Relaxed structures from a DFT study of Mn on Si's site in SiC (P63mc)

They can include metastable forms and reference structures, such as a clean host or a free molecule. Learned potentials proposed many of the starting structures, and made any amorphous part.

A periodic cell (C200MnSi199, charge +1, net moment 2 μB), relaxed in HSE06:
400
Lattice="15.3638 0 0 -7.6819 13.3055 0 0 0 20.1123" pbc="T T T"
Si 6.146 0 -0.002
Si 9.218 0 -0.002
Si 7.682 2.661 -0.002
Si 7.682 7.983 -0.002
Si -3.073 10.645 -0.002
Si 0 10.645 -0.002
Si 3.072 10.645 -0.002
C 3.072 0 1.886
C 6.145 0 1.886
C 9.218 0 1.886
C 12.291 0 1.886
C -1.537 2.661 1.883
C 1.536 2.661 1.883
C 4.609 2.661 1.886
C 7.682 2.661 1.886
C 10.754 2.661 1.886
C -3.074 5.323 1.883
C 0 5.323 1.883
C 3.074 5.323 1.883
C 6.146 5.323 1.885
C 9.218 5.323 1.885
C -4.61 7.984 1.885
C -1.537 7.983 1.886
C 1.536 7.983 1.886
C 4.609 7.984 1.885
C 7.682 7.983 1.885
C -6.146 10.644 1.885
C -3.073 10.645 1.886
C 0 10.645 1.886
C 3.073 10.645 1.886
C 6.145 10.644 1.885
C -7.682 13.304 1.883
Si 0 1.771 2.501
Si 3.074 1.774 2.507
Si 6.146 1.774 2.512
Si 9.217 1.774 2.512
Si 12.29 1.774 2.507
Si -1.539 4.437 2.501
Si 1.539 4.437 2.501
Si 4.61 4.436 2.511
Si 7.682 4.435 2.512
Si 10.753 4.436 2.511
Si -3.074 7.097 2.511
Si 0 7.098 2.507
Si 3.074 7.097 2.511
Si 6.146 7.097 2.512
Si 9.218 7.097 2.512
Si -4.609 9.757 2.512
Si -1.536 9.758 2.512
Si 1.536 9.758 2.512
Si 4.609 9.757 2.512
Si 7.682 9.757 2.512
Si -6.145 12.417 2.511
Si -3.072 12.418 2.512
Si 0 12.419 2.513
Si 3.072 12.418 2.512
Si 6.145 12.417 2.511
C 0 1.771 4.399
C 3.073 1.774 4.406
C 6.145 1.774 4.406
C 9.219 1.774 4.406
C 12.291 1.774 4.406
C -1.539 4.437 4.399
C 1.539 4.437 4.399
C 4.609 4.436 4.406
C 7.682 4.435 4.406
C 10.754 4.436 4.406
C -3.073 7.096 4.406
C 0 7.097 4.406
C 3.073 7.096 4.406
C 6.145 7.096 4.406
C 9.218 7.096 4.406
C -4.609 9.758 4.406
C -1.536 9.757 4.406
C 1.536 9.757 4.406
C 4.609 9.758 4.406
C 7.682 9.757 4.406
C -6.146 12.418 4.406
C -3.073 12.419 4.406
C 0 12.419 4.407
C 3.073 12.419 4.406
C 6.146 12.418 4.406
Si 6.146 0 5.027
Si 9.218 0 5.027
Si -1.532 2.664 4.995
Si 1.532 2.664 4.995
Si 4.611 2.663 5.024
Si 7.682 2.662 5.025
Si 10.752 2.663 5.024
Si 0 5.317 4.995
Si 3.078 5.325 5.023
Si 6.147 5.323 5.026
Si 9.216 5.323 5.026
Si 12.286 5.325 5.023
Si -4.611 7.984 5.026
Si -1.539 7.984 5.024
Si 1.539 7.984 5.024
Si 4.611 7.984 5.026
Si 7.682 7.983 5.026
Si -6.146 10.642 5.026
Si -3.073 10.644 5.025
Si 0 10.645 5.027
Si 3.073 10.644 5.025
Si 6.145 10.642 5.026
Si -4.61 13.303 5.024
Si 4.609 13.303 5.024
Si 7.682 13.3 5.023
C 3.073 0.001 6.913
C 6.145 0 6.914
C 9.219 0 6.914
C 12.29 0.001 6.912
C 1.562 2.647 6.904
C 13.802 2.647 6.904
C 4.609 2.66 6.913
C 7.682 2.66 6.912
C 10.754 2.66 6.912
C 3.079 5.326 6.913
C 6.147 5.323 6.913
C 9.217 5.323 6.913
C 12.284 5.326 6.913
C 0 5.352 6.904
C -4.611 7.985 6.913
C -1.536 7.984 6.913
C 1.535 7.984 6.913
C 4.61 7.985 6.913
C 7.682 7.983 6.913
C -6.145 10.643 6.913
C -3.072 10.645 6.912
C 0 10.644 6.914
C 3.071 10.645 6.912
C 6.145 10.643 6.913
C 7.682 13.298 6.913
Si 4.611 0.886 7.546
Si 7.682 0.886 7.544
Si 10.752 0.886 7.546
Mn 0 3.548 7.531
Si 6.149 3.552 7.545
Si 9.214 3.552 7.545
Si 4.618 6.215 7.544
Si 7.682 6.211 7.543
Si 10.745 6.215 7.544
Si -3.078 8.872 7.545
Si 0 8.873 7.546
Si 3.078 8.872 7.545
Si 6.147 8.87 7.543
Si 9.217 8.87 7.543
Si -4.61 11.526 7.545
Si -1.536 11.532 7.544
Si 1.535 11.532 7.544
Si 4.61 11.526 7.545
Si 7.682 11.521 7.544
Si 1.53 0.86 7.557
Si 13.833 0.86 7.557
Si 3.093 3.567 7.557
Si 12.27 3.567 7.557
Si -1.563 6.218 7.557
Si 1.563 6.218 7.557
C 1.538 0.88 9.438
C 4.609 0.887 9.436
C 7.682 0.887 9.435
C 10.754 0.887 9.436
C 13.825 0.88 9.438
C 0 3.548 9.444
C 6.147 3.549 9.435
C 9.216 3.549 9.435
C 3.08 3.55 9.438
C 12.283 3.55 9.438
C -1.542 6.215 9.438
C 1.542 6.215 9.438
C 4.61 6.21 9.435
C 7.682 6.21 9.434
C 10.753 6.21 9.435
C -3.075 8.872 9.435
C 0 8.871 9.436
C 3.074 8.872 9.435
C 6.146 8.87 9.434
C 9.218 8.87 9.434
C -4.609 11.53 9.435
C -1.537 11.532 9.435
C 1.536 11.532 9.435
C 4.609 11.53 9.435
C 7.682 11.53 9.435
Si 6.147 -0.001 10.058
Si 9.216 -0.001 10.058
Si 1.56 2.647 10.053
Si 13.803 2.647 10.053
Si 4.618 2.659 10.061
Si 7.682 2.66 10.058
Si 10.745 2.659 10.061
Si 3.079 5.326 10.065
Si 6.148 5.323 10.059
Si 9.216 5.323 10.059
Si 12.284 5.326 10.065
Si 0 5.35 10.053
Si -4.611 7.985 10.059
Si -1.539 7.992 10.061
Si 1.539 7.992 10.061
Si 4.611 7.985 10.059
Si 7.682 7.983 10.058
Si -6.145 10.642 10.059
Si -3.072 10.645 10.058
Si 0 10.647 10.058
Si 3.072 10.645 10.058
Si 6.145 10.642 10.059
Si -4.603 13.299 10.061
Si 4.602 13.299 10.061
Si 7.682 13.298 10.065
C 3.073 -0.001 11.943
C 6.146 0 11.943
C 9.218 0 11.943
C 12.29 -0.001 11.943
C -1.535 2.662 11.935
C 1.534 2.662 11.935
C 4.61 2.661 11.943
C 7.682 2.661 11.942
C 10.753 2.661 11.943
C -3.074 5.323 11.944
C 0 5.32 11.935
C 3.074 5.323 11.944
C 6.146 5.323 11.943
C 9.218 5.323 11.943
C -4.61 7.984 11.943
C -1.537 7.984 11.943
C 1.537 7.984 11.943
C 4.609 7.984 11.943
C 7.682 7.983 11.942
C -6.146 10.644 11.943
C -3.073 10.645 11.942
C 0 10.645 11.943
C 3.073 10.645 11.942
C 6.145 10.644 11.943
C -7.682 13.304 11.944
Si 0 1.772 12.57
Si 3.076 1.772 12.571
Si 6.147 1.773 12.574
Si 9.217 1.773 12.574
Si 12.287 1.772 12.571
Si -1.539 4.436 12.57
Si 1.538 4.436 12.57
Si 4.612 4.435 12.574
Si 7.682 4.435 12.573
Si 10.752 4.435 12.574
Si -3.074 7.099 12.574
Si 0 7.1 12.571
Si 3.074 7.099 12.574
Si 6.146 7.097 12.573
Si 9.217 7.097 12.573
Si -4.609 9.758 12.573
Si -1.537 9.759 12.574
Si 1.536 9.759 12.574
Si 4.609 9.758 12.573
Si 7.682 9.757 12.573
Si -6.145 12.416 12.574
Si -3.071 12.418 12.574
Si 0 12.419 12.573
Si 3.071 12.418 12.574
Si 6.144 12.416 12.574
C 0 1.775 14.459
C 3.072 1.775 14.461
C 6.145 1.774 14.463
C 9.218 1.774 14.463
C 12.292 1.775 14.461
C -1.536 4.435 14.459
C 1.536 4.435 14.459
C 4.609 4.435 14.463
C 7.682 4.435 14.463
C 10.754 4.435 14.463
C -3.073 7.097 14.463
C 0 7.095 14.461
C 3.073 7.097 14.463
C 6.145 7.096 14.463
C 9.218 7.096 14.463
C -4.609 9.758 14.463
C -1.536 9.758 14.463
C 1.536 9.758 14.463
C 4.609 9.758 14.463
C 7.682 9.757 14.463
C -6.146 12.418 14.463
C -3.073 12.419 14.463
C 0 12.419 14.463
C 3.072 12.419 14.463
C 6.145 12.418 14.463
Si 0 0 15.084
Si 3.073 0 15.084
Si 6.146 0 15.085
Si 9.218 0 15.085
Si 12.291 0 15.084
Si -1.536 2.661 15.083
Si 1.536 2.661 15.083
Si 4.609 2.661 15.084
Si 7.682 2.661 15.085
Si 10.754 2.661 15.084
Si -3.073 5.323 15.084
Si 0 5.322 15.083
Si 3.073 5.323 15.084
Si 6.146 5.323 15.085
Si 9.218 5.323 15.085
Si -4.61 7.984 15.085
Si -1.537 7.984 15.084
Si 1.537 7.984 15.084
Si 4.609 7.984 15.085
Si 7.682 7.983 15.085
Si -6.146 10.644 15.085
Si -3.073 10.644 15.085
Si 0 10.645 15.085
Si 3.073 10.644 15.085
Si 6.145 10.644 15.085
C 0 0 16.969
C 3.073 0 16.969
C 6.145 0 16.971
C 9.218 0 16.971
C 12.291 0 16.969
C -1.537 2.661 16.968
C 1.536 2.661 16.968
C 4.609 2.661 16.969
C 7.682 2.661 16.97
C 10.755 2.661 16.969
C -3.073 5.322 16.969
C 0 5.322 16.968
C 3.072 5.322 16.969
C 6.145 5.322 16.97
C 9.218 5.322 16.97
C -4.609 7.984 16.97
C -1.536 7.983 16.969
C 1.536 7.983 16.969
C 4.609 7.984 16.97
C 7.682 7.983 16.97
C -6.146 10.645 16.97
C -3.073 10.645 16.97
C 0 10.645 16.971
C 3.072 10.645 16.97
C 6.145 10.645 16.97
Si 1.536 0.887 17.597
Si 4.609 0.887 17.598
Si 7.682 0.887 17.599
Si 10.754 0.887 17.598
Si 13.827 0.887 17.597
Si 0 3.548 17.596
Si 3.073 3.548 17.597
Si 6.145 3.548 17.598
Si 9.218 3.548 17.598
Si 12.291 3.548 17.597
Si -1.537 6.21 17.597
Si 1.536 6.21 17.597
Si 4.609 6.21 17.597
Si 7.682 6.209 17.598
Si 10.754 6.21 17.597
Si -3.073 8.871 17.598
Si 0 8.871 17.598
Si 3.073 8.871 17.598
Si 6.145 8.87 17.598
Si 9.218 8.87 17.598
Si -4.609 11.531 17.598
Si -1.537 11.532 17.599
Si 1.536 11.532 17.599
Si 4.609 11.531 17.598
Si 7.682 11.531 17.597
C 1.536 0.887 19.489
C 4.609 0.887 19.491
C 7.682 0.887 19.491
C 10.754 0.887 19.491
C 13.827 0.887 19.489
C 0 3.548 19.488
C 3.073 3.548 19.489
C 6.145 3.548 19.49
C 9.218 3.548 19.49
C 12.291 3.548 19.489
C -1.537 6.21 19.489
C 1.536 6.21 19.489
C 4.609 6.21 19.49
C 7.682 6.209 19.491
C 10.754 6.21 19.49
C -3.073 8.87 19.49
C 0 8.871 19.49
C 3.073 8.87 19.49
C 6.145 8.87 19.491
C 9.218 8.87 19.491
C -4.609 11.532 19.49
C -1.537 11.532 19.491
C 1.536 11.532 19.491
C 4.609 11.532 19.49
C 7.682 11.531 19.49
Si 0 -0.001 20.107
Si 3.073 0 20.109
Si 12.291 0 20.109
Si -1.537 2.661 20.106
Si 1.537 2.661 20.106
Si 4.609 2.661 20.109
Si 10.754 2.661 20.109
Si -3.074 5.323 20.107
Si 0 5.323 20.106
Si 3.074 5.323 20.107
Si 6.146 5.322 20.11
Si 9.218 5.322 20.11
Si -4.61 7.984 20.11
Si -1.537 7.984 20.109
Si 1.536 7.984 20.109
Si 4.609 7.984 20.11
Si -6.146 10.644 20.11
Si 6.145 10.644 20.11

A periodic cell (C200MnSi199, net moment 3 μB), relaxed in HSE06:
400
Lattice="15.3638 0 0 -7.6819 13.3055 0 0 0 20.1123" pbc="T T T"
Si 6.145 0 -0.002
Si 9.218 0 -0.002
Si 7.682 2.662 -0.002
Si 6.146 5.323 -0.002
Si 9.218 5.323 -0.002
Si -4.61 7.984 -0.002
Si 4.61 7.984 -0.002
Si 7.682 7.984 -0.001
Si -6.146 10.644 -0.002
Si -3.073 10.644 -0.002
Si 0 10.645 -0.002
Si 3.073 10.644 -0.002
Si 6.145 10.644 -0.002
C 6.145 0 1.885
C 9.218 0 1.885
C 1.537 2.661 1.879
C 4.611 2.662 1.881
C 7.682 2.662 1.885
C 10.752 2.662 1.881
C 13.826 2.661 1.878
C 0 5.324 1.878
C 3.075 5.324 1.88
C 6.146 5.323 1.885
C 9.218 5.323 1.885
C 12.289 5.324 1.88
C -4.61 7.984 1.885
C -1.539 7.985 1.881
C 1.538 7.985 1.881
C 4.609 7.984 1.885
C 7.682 7.984 1.885
C -6.146 10.644 1.885
C -3.073 10.645 1.885
C 0 10.645 1.885
C 3.073 10.645 1.885
C 6.145 10.644 1.885
C -7.682 13.303 1.88
C -4.609 13.303 1.881
C 4.609 13.303 1.881
Si 0 1.772 2.503
Si 3.076 1.772 2.503
Si 6.146 1.774 2.512
Si 9.218 1.774 2.512
Si 12.287 1.772 2.503
Si -1.539 4.437 2.503
Si 1.538 4.437 2.503
Si 4.609 4.435 2.511
Si 7.682 4.435 2.513
Si 10.754 4.436 2.511
Si -3.073 7.097 2.511
Si 0 7.101 2.503
Si 3.073 7.097 2.511
Si 6.145 7.097 2.514
Si 9.218 7.097 2.514
Si -4.609 9.758 2.513
Si -1.537 9.758 2.512
Si 1.536 9.758 2.512
Si 4.609 9.758 2.513
Si 7.682 9.757 2.514
Si -6.146 12.418 2.511
Si -3.073 12.418 2.512
Si 0 12.419 2.513
Si 3.072 12.418 2.512
Si 6.145 12.418 2.511
C 0 1.771 4.391
C 3.078 1.771 4.389
C 6.146 1.774 4.405
C 9.218 1.774 4.405
C 12.285 1.771 4.389
C -1.54 4.437 4.391
C 1.539 4.437 4.391
C 4.609 4.435 4.405
C 7.682 4.435 4.406
C 10.755 4.435 4.404
C -3.073 7.096 4.404
C 0 7.103 4.389
C 3.072 7.096 4.405
C 6.145 7.096 4.406
C 9.218 7.096 4.406
C -4.61 9.758 4.406
C -1.537 9.758 4.405
C 1.536 9.758 4.405
C 4.609 9.758 4.406
C 7.682 9.758 4.406
C -6.146 12.419 4.405
C -3.073 12.418 4.405
C 0 12.419 4.406
C 3.073 12.418 4.405
C 6.145 12.419 4.405
Si 0 0.001 5.024
Si 3.072 0.002 5.023
Si 6.145 0 5.026
Si 9.218 0 5.026
Si 12.291 0.002 5.023
Si -1.538 2.661 4.997
Si 1.537 2.661 4.998
Si 4.607 2.661 5.023
Si 7.682 2.661 5.026
Si 10.756 2.661 5.022
Si -3.072 5.322 5.024
Si 0 5.323 4.998
Si 3.072 5.322 5.024
Si 6.145 5.322 5.027
Si 9.218 5.322 5.027
Si -4.609 7.984 5.027
Si -1.535 7.983 5.023
Si 1.535 7.983 5.023
Si 4.609 7.984 5.027
Si 7.682 7.984 5.027
Si -6.146 10.645 5.027
Si -3.073 10.645 5.026
Si 0 10.644 5.026
Si 3.073 10.645 5.026
Si 6.145 10.645 5.027
C 3.074 -0.001 6.911
C 6.145 0 6.913
C 9.218 0 6.913
C 12.289 -0.001 6.911
C 1.584 2.634 6.862
C 13.779 2.634 6.861
C 4.611 2.66 6.911
C 7.682 2.66 6.912
C 10.753 2.66 6.911
C 3.076 5.324 6.913
C 6.146 5.323 6.913
C 9.217 5.323 6.913
C 12.288 5.324 6.913
C 0 5.378 6.861
C -4.61 7.984 6.913
C -1.537 7.985 6.911
C 1.536 7.985 6.911
C 4.61 7.984 6.913
C 7.682 7.984 6.914
C -6.146 10.644 6.913
C -3.072 10.645 6.912
C 0 10.644 6.913
C 3.072 10.645 6.913
C 6.145 10.644 6.913
C 7.682 13.302 6.913
Si 4.609 0.887 7.544
Si 7.682 0.887 7.543
Si 10.754 0.887 7.544
Si 6.147 3.55 7.544
Si 9.217 3.55 7.544
Si 4.612 6.211 7.543
Si 7.682 6.21 7.543
Si 10.752 6.211 7.543
Si -3.075 8.871 7.544
Si 0 8.871 7.544
Si 3.075 8.871 7.544
Si 6.146 8.87 7.543
Si 9.218 8.87 7.543
Si -4.61 11.53 7.544
Si -1.536 11.532 7.543
Si 1.536 11.532 7.543
Si 4.61 11.53 7.544
Si 7.682 11.529 7.543
Si 1.532 0.879 7.551
Si 13.832 0.88 7.55
Mn 0 3.548 7.556
Si 3.077 3.556 7.551
Si 12.286 3.556 7.55
Si -1.546 6.209 7.55
Si 1.545 6.209 7.55
C 1.536 0.889 9.439
C 4.609 0.887 9.435
C 7.682 0.887 9.434
C 10.755 0.887 9.435
C 13.827 0.889 9.439
C 3.071 3.547 9.439
C 6.145 3.548 9.435
C 9.218 3.548 9.435
C 12.293 3.547 9.439
C -1.535 6.208 9.439
C 1.534 6.208 9.439
C 4.608 6.209 9.435
C 7.682 6.209 9.435
C 10.755 6.209 9.435
C -3.073 8.87 9.435
C 0 8.87 9.435
C 3.072 8.87 9.435
C 6.145 8.871 9.435
C 9.218 8.871 9.435
C -4.609 11.532 9.435
C -1.537 11.532 9.434
C 1.536 11.532 9.434
C 4.609 11.532 9.435
C 7.682 11.533 9.435
C 0 3.548 9.552
Si 0 0.002 10.06
Si 3.072 0.001 10.058
Si 6.145 0 10.056
Si 9.218 0 10.056
Si 12.291 0.001 10.058
Si -1.532 2.664 10.079
Si 1.531 2.664 10.079
Si 4.608 2.661 10.058
Si 7.682 2.661 10.056
Si 10.755 2.661 10.058
Si -3.071 5.322 10.06
Si 0 5.317 10.079
Si 3.071 5.321 10.06
Si 6.145 5.322 10.057
Si 9.218 5.322 10.057
Si -4.609 7.983 10.057
Si -1.536 7.983 10.058
Si 1.536 7.983 10.058
Si 4.609 7.983 10.057
Si 7.682 7.984 10.056
Si -6.146 10.645 10.057
Si -3.073 10.645 10.056
Si 0 10.645 10.056
Si 3.072 10.645 10.056
Si 6.145 10.645 10.057
C 0 0.001 11.945
C 3.074 0 11.944
C 6.146 0 11.942
C 9.218 0 11.942
C 12.29 0 11.944
C 4.61 2.661 11.944
C 7.682 2.661 11.942
C 10.753 2.661 11.944
C -3.073 5.322 11.945
C 3.072 5.322 11.945
C 6.145 5.322 11.942
C 9.218 5.322 11.942
C -4.609 7.983 11.942
C -1.537 7.985 11.944
C 1.536 7.985 11.944
C 4.609 7.983 11.942
C 7.682 7.984 11.942
C -6.146 10.645 11.942
C -3.073 10.645 11.942
C 0 10.645 11.942
C 3.072 10.645 11.942
C 6.145 10.645 11.942
C 1.547 2.655 11.964
C 13.817 2.655 11.964
C 0 5.335 11.964
Si 0 1.775 12.578
Si 3.077 1.772 12.581
Si 6.146 1.774 12.571
Si 9.217 1.774 12.571
Si 12.287 1.772 12.581
Si -1.536 4.435 12.578
Si 1.536 4.435 12.578
Si 4.609 4.435 12.572
Si 7.682 4.435 12.571
Si 10.755 4.435 12.572
Si -3.072 7.097 12.572
Si 0 7.101 12.581
Si 3.072 7.097 12.572
Si 6.145 7.096 12.571
Si 9.218 7.096 12.571
Si -4.609 9.758 12.571
Si -1.537 9.758 12.571
Si 1.537 9.758 12.571
Si 4.609 9.758 12.571
Si 7.682 9.758 12.571
Si -6.145 12.419 12.572
Si -3.073 12.418 12.571
Si 0 12.419 12.571
Si 3.072 12.418 12.571
Si 6.145 12.419 12.572
C 0 1.773 14.469
C 3.077 1.772 14.471
C 6.146 1.774 14.463
C 9.217 1.774 14.463
C 12.287 1.772 14.471
C -1.537 4.436 14.469
C 1.537 4.436 14.469
C 4.609 4.435 14.464
C 7.682 4.435 14.462
C 10.754 4.435 14.464
C -3.073 7.097 14.464
C 0 7.101 14.471
C 3.072 7.097 14.464
C 6.145 7.097 14.462
C 9.218 7.097 14.462
C -4.609 9.758 14.462
C -1.537 9.758 14.463
C 1.536 9.758 14.463
C 4.609 9.758 14.462
C 7.682 9.758 14.462
C -6.145 12.419 14.464
C -3.072 12.418 14.463
C 0 12.419 14.462
C 3.072 12.418 14.463
C 6.145 12.419 14.464
Si 0 0 15.085
Si 3.074 -0.001 15.086
Si 6.146 0 15.084
Si 9.218 0 15.084
Si 12.29 -0.001 15.086
Si 1.538 2.661 15.086
Si 4.611 2.661 15.086
Si 7.682 2.661 15.084
Si 10.753 2.661 15.086
Si 13.826 2.661 15.086
Si -3.073 5.323 15.085
Si 0 5.324 15.086
Si 3.073 5.323 15.085
Si 6.145 5.322 15.083
Si 9.218 5.322 15.083
Si -4.609 7.984 15.083
Si -1.537 7.985 15.086
Si 1.537 7.985 15.086
Si 4.609 7.984 15.083
Si 7.682 7.984 15.083
Si -6.146 10.645 15.083
Si -3.073 10.645 15.084
Si 0 10.645 15.084
Si 3.072 10.645 15.084
Si 6.145 10.645 15.083
C 0 -0.001 16.971
C 3.073 -0.001 16.971
C 6.146 0 16.97
C 9.218 0 16.97
C 12.29 -0.001 16.971
C -1.537 2.661 16.971
C 1.537 2.661 16.971
C 4.61 2.662 16.971
C 7.682 2.661 16.97
C 10.753 2.662 16.971
C -3.074 5.323 16.97
C 0 5.323 16.971
C 3.074 5.323 16.971
C 6.146 5.323 16.969
C 9.218 5.323 16.969
C -4.61 7.984 16.969
C -1.538 7.985 16.971
C 1.537 7.985 16.971
C 4.609 7.984 16.969
C 7.682 7.984 16.969
C -6.146 10.644 16.969
C -3.073 10.645 16.97
C 0 10.645 16.97
C 3.073 10.645 16.97
C 6.145 10.644 16.969
Si 1.536 0.887 17.598
Si 4.609 0.887 17.598
Si 7.682 0.887 17.598
Si 10.754 0.887 17.598
Si 13.827 0.887 17.598
Si 0 3.548 17.597
Si 3.073 3.549 17.598
Si 6.146 3.549 17.598
Si 9.217 3.549 17.598
Si 12.29 3.549 17.598
Si -1.537 6.21 17.598
Si 1.537 6.21 17.598
Si 4.61 6.21 17.598
Si 7.682 6.21 17.598
Si 10.754 6.21 17.598
Si -3.074 8.871 17.598
Si 0 8.871 17.598
Si 3.073 8.871 17.598
Si 6.146 8.87 17.598
Si 9.218 8.87 17.598
Si -4.609 11.531 17.598
Si -1.537 11.532 17.598
Si 1.536 11.532 17.598
Si 4.609 11.531 17.598
Si 7.682 11.531 17.598
C 1.536 0.886 19.488
C 4.609 0.887 19.49
C 7.682 0.887 19.49
C 10.754 0.887 19.489
C 13.827 0.886 19.488
C 0 3.548 19.487
C 3.073 3.549 19.488
C 6.146 3.549 19.489
C 9.217 3.549 19.489
C 12.29 3.549 19.488
C -1.537 6.21 19.488
C 1.537 6.21 19.488
C 4.61 6.21 19.489
C 7.682 6.21 19.49
C 10.753 6.21 19.489
C -3.074 8.871 19.489
C 0 8.871 19.489
C 3.074 8.871 19.489
C 6.146 8.87 19.49
C 9.218 8.87 19.49
C -4.61 11.53 19.489
C -1.537 11.532 19.49
C 1.536 11.532 19.49
C 4.609 11.53 19.489
C 7.682 11.53 19.489
Si 0 -0.001 20.108
Si 3.073 -0.001 20.108
Si 12.291 -0.001 20.108
Si -1.537 2.661 20.106
Si 1.537 2.661 20.106
Si 4.61 2.662 20.108
Si 10.753 2.662 20.108
Si -3.074 5.323 20.108
Si 0 5.323 20.106
Si 3.074 5.323 20.108
Si -1.538 7.984 20.108
Si 1.537 7.984 20.108
